Relaxed structures: P-43m Cu3NbS4(110) on F-43m ZnS(110)

1 cell of Cu3NbS4(110) on 2 of ZnS(110), with [001] along [001]; the film is strained by −1.4% and −1.4% in the plane and +1.1% along its normal. The learned potential PET-MAD placed the film on the substrate, for up to three pairs of terminations. DFT then relaxed up to 6 Å on each side of the interface, with the rest of the substrate held and the rest of the film rigid, and the same atoms of each slab alone.

The interface (15 Cu, 5 Nb, 40 S and 20 Zn atoms), relaxed in r2SCAN+rVV10:
80
Lattice="0 5.3705 0 -7.595 0 0 0 0 51.84" pbc="T T F"
S -3.799 4.121 6.679
S -0.002 4.121 6.679
Zn -5.699 3.067 7.245
Zn -1.902 3.067 7.245
Zn -7.593 5.366 8.62
Zn -3.796 5.366 8.62
S -5.695 1.343 8.721
S -1.898 1.343 8.721
Zn -5.695 2.696 10.627
Zn -1.898 2.696 10.627
S -7.594 4.047 10.578
S -3.796 4.047 10.578
Zn -3.798 0 12.498
Zn 0 0 12.498
S -5.696 1.343 12.498
S -1.899 1.343 12.498
Zn -5.696 2.685 14.397
Zn -1.899 2.685 14.397
S -3.798 4.028 14.397
S 0 4.028 14.397
Zn -3.798 0 16.296
Zn 0 0 16.296
S -5.696 1.343 16.296
S -1.899 1.343 16.296
Zn -5.696 2.685 18.194
Zn -1.899 2.685 18.194
S -3.798 4.028 18.194
S 0 4.028 18.194
Zn -7.589 0.005 20.075
Zn -3.801 0.012 20.082
S -5.697 1.356 20.102
S -1.896 1.352 20.1
Zn -1.928 2.707 22.009
S -7.584 4.004 21.973
S -3.805 4.044 21.984
Zn -5.66 2.649 22.059
Zn -7.5 0.316 23.485
Zn -3.882 0.103 23.8
S -1.888 1.344 23.89
S -5.689 1.466 24.023
Cu -2.349 2.442 25.73
S -3.851 4.131 25.788
Nb -4.171 2.757 27.649
S -5.991 1.386 27.736
Cu -4.094 0.071 27.754
S -2.251 1.423 27.752
Cu -6.04 2.671 29.638
S -4.171 4.043 29.582
Cu -2.293 2.729 29.656
S -0.358 4.042 29.69
Cu -0.364 0.029 31.587
S -6.067 1.39 31.582
S -2.248 1.383 31.586
Nb -0.36 2.718 31.583
Cu -6.054 2.69 33.532
Cu -2.256 2.695 33.53
S -0.356 4.035 33.484
S -4.153 4.036 33.579
Cu -4.161 0.029 35.481
S -6.046 1.383 35.48
S -2.269 1.39 35.476
Nb -4.157 2.718 35.477
Cu -6.053 2.695 37.424
Cu -2.256 2.69 37.425
S -4.154 4.035 37.378
S -0.356 4.036 37.473
Cu -0.364 0.029 39.375
S -6.067 1.39 39.37
S -2.248 1.383 39.374
Nb -0.36 2.718 39.371
Cu -6.067 2.633 41.35
Cu -2.305 2.735 41.28
S -0.365 4.04 41.264
S -4.204 4.011 41.411
S -2.203 1.39 43.149
Cu -4.08 0.029 43.248
S -5.988 1.346 43.264
Nb -4.168 2.715 43.333
Cu -2.03 2.948 44.715
S -3.831 4.131 45.173

The strained slab of P-43m Cu3NbS4(110) alone (15 Cu, 5 Nb and 20 S atoms), relaxed in r2SCAN+rVV10:
40
Lattice="0 5.3705 0 -7.595 0 0 0 0 33.6" pbc="T T F"
S -3.821 4.124 7.112
Cu -2.042 2.901 7.528
Cu -4.068 0.032 9.036
S -5.99 1.342 9.006
Nb -4.165 2.719 8.955
S -2.198 1.396 9.135
Cu -6.062 2.632 10.922
S -4.201 4.019 10.885
Cu -2.314 2.732 10.999
S -0.364 4.035 11.012
Cu -0.362 0.023 12.909
S -6.065 1.383 12.904
S -2.246 1.377 12.908
Nb -0.358 2.712 12.905
S -0.354 4.029 14.806
Cu -6.052 2.683 14.854
Cu -2.253 2.688 14.852
S -4.151 4.03 14.901
Cu -4.159 0.023 16.803
S -6.044 1.377 16.802
S -2.267 1.383 16.798
Nb -4.155 2.712 16.799
Cu -6.051 2.688 18.746
Cu -2.254 2.683 18.747
S -4.152 4.029 18.7
S -0.354 4.03 18.795
Cu -0.362 0.023 20.697
S -6.065 1.383 20.692
S -2.246 1.377 20.696
Nb -0.358 2.712 20.693
Cu -2.303 2.728 22.602
S -0.363 4.033 22.586
Cu -6.065 2.627 22.672
S -4.202 4.005 22.733
S -2.201 1.384 24.471
Cu -4.078 0.023 24.57
S -5.986 1.339 24.586
Nb -4.165 2.709 24.655
Cu -2.027 2.942 26.038
S -3.829 4.125 26.495
